Relaxed point defects in InGa3O6 (P-1)

Each is one defect in a periodic cell, named by the atoms that it adds and removes. Nearby atoms may have rearranged, and its site needn't be the most stable one. Unless it was free, the lattice is the bulk crystal's, which may come from another functional.

One interstitial H atom (Ga30HIn10O60, charge +1), loosely relaxed in r2SCAN:
101
Lattice="8.0482 6.0922 0.0094 -6.3028 6.407 5.7085 3.9308 0.6291 11.4818" pbc="T T T"
O 6.737 5.538 0.356
Ga 1.574 2.129 0.97
O 4.202 4.593 1.357
Ga 5.444 5.897 1.673
O 1.527 3.526 2.275
O 0.649 0.862 2.457
H -0.053 1.512 2.717
O -1.158 2.709 3.333
O -0.531 5.628 3.395
O 5.997 5.672 3.421
Ga 1.987 3.533 4.05
Ga 2.783 6.593 4.046
Ga 3.476 9.62 4.042
Ga 1.348 0.474 4.239
O -3.178 4.776 4.261
O 3.327 4.82 4.279
O 4.043 7.896 4.33
O 2.563 1.809 4.373
Ga -1.235 4.284 4.608
In -0.453 7.378 4.602
Ga 5.263 4.335 4.661
In 6.03 7.386 4.664
O 0.625 3.781 5.309
O 2.144 9.895 5.318
O 1.536 6.974 5.39
O 8.051 6.978 5.446
O -1.091 5.812 6.031
O 4.833 2.912 6.141
O 5.424 5.823 6.071
O -0.183 9.006 6.109
O 6.326 9.021 6.097
Ga 0.194 2.371 6.825
In 0.901 5.406 6.814
Ga 1.708 8.471 6.799
In 2.398 11.5 6.805
In 7.419 5.407 6.871
O 2.909 4.902 7.094
O -3.643 4.952 7.109
O 2.128 1.887 7.185
O -2.884 7.984 7.168
O 3.644 7.998 7.15
Ga 3.48 3.178 7.4
Ga -2.325 6.207 7.374
Ga 4.152 6.213 7.396
Ga -1.521 9.282 7.38
Ga 4.982 9.299 7.381
O 0.192 3.857 8.018
O 0.977 7.142 8.031
O 1.727 9.964 8.022
O 6.737 3.84 8.052
O 7.488 7.148 8.064
O -1.824 5.982 9.133
O 4.686 5.979 9.144
O -1.051 9.269 9.144
O 5.469 9.27 9.141
O 3.953 3.17 9.169
Ga 0.669 3.844 9.784
Ga 7.234 3.838 9.806
Ga 1.499 6.909 9.787
Ga 8.025 6.918 9.815
Ga 2.18 9.933 9.794
O 2.018 5.13 10.021
O 8.563 5.141 10.037
O 3.56 11.208 9.991
O 2.754 8.212 10.084
O 9.287 8.214 10.107
In 4.768 7.714 10.349
In 3.252 1.624 10.375
Ga 3.946 4.657 10.37
In -1.725 7.709 10.352
Ga 5.506 10.734 10.377
O -0.675 4.116 11.054
O 5.871 4.126 11.054
O 0.252 7.286 11.138
O 6.755 7.291 11.138
O 0.85 10.216 11.064
O -2.403 6.15 11.774
O 4.126 6.132 11.779
O 5.037 9.321 11.848
O 3.535 3.213 11.871
Ga 0.417 8.772 12.543
Ga 6.913 8.788 12.541
In -0.412 5.727 12.557
In 6.12 5.744 12.571
O 1.6 5.222 12.848
O 3.14 11.323 12.814
O 2.351 8.292 12.91
O 8.838 8.298 12.903
Ga 2.128 3.495 13.078
Ga 2.876 6.514 13.121
Ga 3.695 9.592 13.121
Ga 4.406 12.61 13.148
O -0.321 7.444 13.792
O 6.177 7.465 13.782
O 6.932 10.265 13.763
O 4.156 9.575 14.892
O 4.938 12.383 14.9
Ga 0.227 7.194 15.535
O 1.459 8.513 15.851
Ga 4.181 11.049 16.117
O -1.031 7.6 16.917

One interstitial H atom (Ga30HIn10O60, charge -1), loosely relaxed in r2SCAN:
101
Lattice="8.0482 6.0922 0.0094 -6.3028 6.407 5.7085 3.9308 0.6291 11.4818" pbc="T T T"
O 6.715 5.522 0.345
Ga 1.492 2.072 1.064
O 4.217 4.595 1.338
Ga 5.423 5.948 1.652
O 0.756 0.741 2.304
O 1.511 3.554 2.291
O -1.274 2.86 3.429
O 5.947 5.687 3.402
O -0.568 5.617 3.487
Ga 1.279 0.504 4.054
Ga 1.961 3.54 4.06
Ga 2.854 6.595 4.083
Ga 3.478 9.637 4.058
O -3.227 4.828 4.289
O 3.323 4.806 4.321
O 2.525 1.811 4.354
O 4.069 7.93 4.41
Ga 5.253 4.342 4.643
In -0.445 7.387 4.604
In 6.08 7.399 4.631
Ga -1.295 4.33 4.669
O 2.145 9.896 5.338
O 0.641 3.781 5.352
O 1.559 6.971 5.389
O 8.07 6.961 5.401
O 5.441 5.835 6.05
O 4.798 2.915 6.134
O -1.089 5.836 6.083
O -0.181 8.991 6.131
O 6.347 9.009 6.134
Ga 0.212 2.364 6.801
In 0.906 5.412 6.826
In 7.47 5.376 6.828
Ga 1.715 8.468 6.803
In 2.413 11.505 6.82
O -3.62 4.908 7.084
O 2.917 4.901 7.107
O 2.13 1.839 7.172
O -2.887 7.988 7.151
O 3.646 7.979 7.179
Ga 3.446 3.159 7.402
Ga -2.365 6.211 7.385
Ga 4.187 6.198 7.389
Ga -1.537 9.28 7.373
Ga 4.99 9.271 7.392
O 0.232 3.84 8.024
O 0.992 7.141 8.042
O 7.512 7.127 8.023
O 1.734 9.944 8.028
O 6.631 3.905 8.053
O -1.848 5.978 9.138
O 4.716 5.99 9.133
O -1.081 9.266 9.141
O 5.483 9.268 9.148
O 3.918 3.175 9.167
Ga 0.7 3.845 9.789
Ga 7.203 3.843 9.787
Ga 1.501 6.917 9.806
Ga 8.021 6.914 9.78
Ga 2.196 9.937 9.799
O 2.031 5.14 10.012
O 8.534 5.142 10.029
O 3.543 11.23 10.005
O 2.764 8.215 10.102
O 9.288 8.202 10.079
In -1.774 7.707 10.348
In 3.246 1.62 10.385
Ga 3.977 4.658 10.369
In 4.782 7.717 10.366
Ga 5.49 10.743 10.391
O 0.816 10.236 11.015
O -0.623 4.136 11.059
O 5.875 4.096 11.073
O 0.204 7.29 11.096
O 6.784 7.308 11.124
O 4.149 6.09 11.717
O -2.375 6.14 11.783
O 5.095 9.373 11.807
O 3.54 3.234 11.865
Ga 0.325 8.808 12.545
Ga 6.988 8.812 12.526
In -0.335 5.743 12.553
In 6.126 5.74 12.552
O 3.164 11.209 12.837
O 1.702 5.34 12.867
O 2.14 8.366 12.858
O 8.935 8.378 12.873
Ga 2.221 3.594 13.137
Ga 3.724 9.414 13.146
Ga 4.4 12.537 13.133
Ga 3.006 6.683 13.16
H 4.279 7.778 13.414
O 6.487 7.413 13.772
O -0.427 7.468 13.784
O 6.986 10.282 13.764
O 4.151 9.625 14.948
O 4.909 12.387 14.899
Ga 0.189 7.23 15.505
O 1.459 8.521 15.799
Ga 4.161 11.074 16.139
O -1.06 7.606 16.861
